Relaxed structures from a DFT study of a single Mo adatom on Mo(110) under 3% of biaxial tension

They can include metastable forms and reference structures, such as a clean host or a free molecule. Learned potentials proposed many of the starting structures, and made any amorphous part.

A clean slab (Mo64), relaxed in r2SCAN+rVV10 with the first 32 atoms held:
64
Lattice="11.2154 0 0 -3.7385 10.5739 0 0 0 22.2" pbc="T T F"
Mo 0 0 2
Mo 2.804 0 2
Mo 5.608 0 2
Mo 8.412 0 2
Mo -0.935 2.643 2
Mo 1.869 2.643 2
Mo 4.673 2.643 2
Mo 7.477 2.643 2
Mo -1.869 5.287 2
Mo 0.935 5.287 2
Mo 3.739 5.287 2
Mo 6.542 5.287 2
Mo -2.804 7.931 2
Mo 0 7.931 2
Mo 2.804 7.931 2
Mo 5.608 7.931 2
Mo 0.935 1.322 4.223
Mo 3.738 1.322 4.223
Mo 6.542 1.322 4.223
Mo 9.346 1.322 4.223
Mo 0 3.965 4.223
Mo 2.804 3.965 4.223
Mo 5.608 3.965 4.223
Mo 8.412 3.965 4.223
Mo -0.935 6.609 4.223
Mo 1.869 6.609 4.223
Mo 4.673 6.609 4.223
Mo 7.477 6.609 4.223
Mo -1.869 9.252 4.223
Mo 0.935 9.252 4.223
Mo 3.739 9.252 4.223
Mo 6.542 9.252 4.223
Mo 0 0 6.413
Mo 2.804 0 6.413
Mo 5.608 0 6.413
Mo 8.412 0 6.413
Mo -0.935 2.643 6.413
Mo 1.869 2.643 6.413
Mo 4.673 2.643 6.413
Mo 7.477 2.643 6.413
Mo -1.869 5.287 6.413
Mo 0.935 5.287 6.413
Mo 3.739 5.287 6.413
Mo 6.542 5.287 6.413
Mo -2.804 7.931 6.413
Mo 0 7.931 6.413
Mo 2.804 7.931 6.413
Mo 5.608 7.931 6.413
Mo 0.935 1.322 8.467
Mo 3.738 1.322 8.467
Mo 6.542 1.322 8.467
Mo 9.346 1.322 8.467
Mo 0 3.965 8.467
Mo 2.804 3.965 8.467
Mo 5.608 3.965 8.467
Mo 8.412 3.965 8.467
Mo -0.935 6.609 8.467
Mo 1.869 6.609 8.467
Mo 4.673 6.609 8.467
Mo 7.477 6.609 8.467
Mo -1.869 9.252 8.467
Mo 0.935 9.252 8.467
Mo 3.739 9.252 8.467
Mo 6.542 9.252 8.467

A clean slab (Mo64), relaxed in PBEsol with the first 32 atoms held:
64
Lattice="11.1665 0 0 -3.7222 10.5279 0 0 0 22.1032" pbc="T T F"
Mo 0 0 1.991
Mo 2.792 0 1.991
Mo 5.583 0 1.991
Mo 8.375 0 1.991
Mo -0.93 2.632 1.991
Mo 1.861 2.632 1.991
Mo 4.653 2.632 1.991
Mo 7.444 2.632 1.991
Mo -1.861 5.264 1.991
Mo 0.93 5.264 1.991
Mo 3.722 5.264 1.991
Mo 6.514 5.264 1.991
Mo -2.792 7.896 1.991
Mo 0 7.896 1.991
Mo 2.792 7.896 1.991
Mo 5.583 7.896 1.991
Mo 0.93 1.316 4.204
Mo 3.722 1.316 4.204
Mo 6.514 1.316 4.204
Mo 9.305 1.316 4.204
Mo 0 3.948 4.204
Mo 2.792 3.948 4.204
Mo 5.583 3.948 4.204
Mo 8.375 3.948 4.204
Mo -0.931 6.58 4.204
Mo 1.861 6.58 4.204
Mo 4.653 6.58 4.204
Mo 7.444 6.58 4.204
Mo -1.861 9.212 4.204
Mo 0.93 9.212 4.204
Mo 3.722 9.212 4.204
Mo 6.514 9.212 4.204
Mo 0 0 6.378
Mo 2.792 0 6.378
Mo 5.583 0 6.378
Mo 8.375 0 6.378
Mo -0.93 2.632 6.378
Mo 1.861 2.632 6.378
Mo 4.653 2.632 6.378
Mo 7.444 2.632 6.378
Mo -1.861 5.264 6.378
Mo 0.93 5.264 6.378
Mo 3.722 5.264 6.378
Mo 6.514 5.264 6.378
Mo -2.792 7.896 6.378
Mo 0 7.896 6.378
Mo 2.792 7.896 6.378
Mo 5.583 7.896 6.378
Mo 0.93 1.316 8.419
Mo 3.722 1.316 8.419
Mo 6.514 1.316 8.419
Mo 9.305 1.316 8.419
Mo 0 3.948 8.419
Mo 2.792 3.948 8.419
Mo 5.583 3.948 8.419
Mo 8.375 3.948 8.419
Mo -0.931 6.58 8.419
Mo 1.861 6.58 8.419
Mo 4.653 6.58 8.419
Mo 7.444 6.58 8.419
Mo -1.861 9.212 8.419
Mo 0.93 9.212 8.419
Mo 3.722 9.212 8.419
Mo 6.514 9.212 8.419

A clean slab (Mo64), relaxed in RPBE with the first 32 atoms held:
64
Lattice="11.3281 0 0 -3.776 10.6802 0 0 0 22.4231" pbc="T T F"
Mo 0 0 2.02
Mo 2.832 0 2.02
Mo 5.664 0 2.02
Mo 8.496 0 2.02
Mo -0.944 2.67 2.02
Mo 1.888 2.67 2.02
Mo 4.72 2.67 2.02
Mo 7.552 2.67 2.02
Mo -1.888 5.34 2.02
Mo 0.944 5.34 2.02
Mo 3.776 5.34 2.02
Mo 6.608 5.34 2.02
Mo -2.832 8.01 2.02
Mo 0 8.01 2.02
Mo 2.832 8.01 2.02
Mo 5.664 8.01 2.02
Mo 0.944 1.335 4.265
Mo 3.776 1.335 4.265
Mo 6.608 1.335 4.265
Mo 9.44 1.335 4.265
Mo 0 4.005 4.265
Mo 2.832 4.005 4.265
Mo 5.664 4.005 4.265
Mo 8.496 4.005 4.265
Mo -0.944 6.675 4.265
Mo 1.888 6.675 4.265
Mo 4.72 6.675 4.265
Mo 7.552 6.675 4.265
Mo -1.888 9.345 4.265
Mo 0.944 9.345 4.265
Mo 3.776 9.345 4.265
Mo 6.608 9.345 4.265
Mo 0 0 6.478
Mo 2.832 0 6.478
Mo 5.664 0 6.478
Mo 8.496 0 6.478
Mo -0.944 2.67 6.478
Mo 1.888 2.67 6.478
Mo 4.72 2.67 6.478
Mo 7.552 2.67 6.478
Mo -1.888 5.34 6.478
Mo 0.944 5.34 6.478
Mo 3.776 5.34 6.478
Mo 6.608 5.34 6.478
Mo -2.832 8.01 6.478
Mo 0 8.01 6.478
Mo 2.832 8.01 6.478
Mo 5.664 8.01 6.478
Mo 0.944 1.335 8.542
Mo 3.776 1.335 8.542
Mo 6.608 1.335 8.542
Mo 9.44 1.335 8.542
Mo 0 4.005 8.542
Mo 2.832 4.005 8.542
Mo 5.664 4.005 8.542
Mo 8.496 4.005 8.542
Mo -0.944 6.675 8.542
Mo 1.888 6.675 8.542
Mo 4.72 6.675 8.542
Mo 7.552 6.675 8.542
Mo -1.888 9.345 8.542
Mo 0.944 9.345 8.542
Mo 3.776 9.345 8.542
Mo 6.608 9.345 8.542
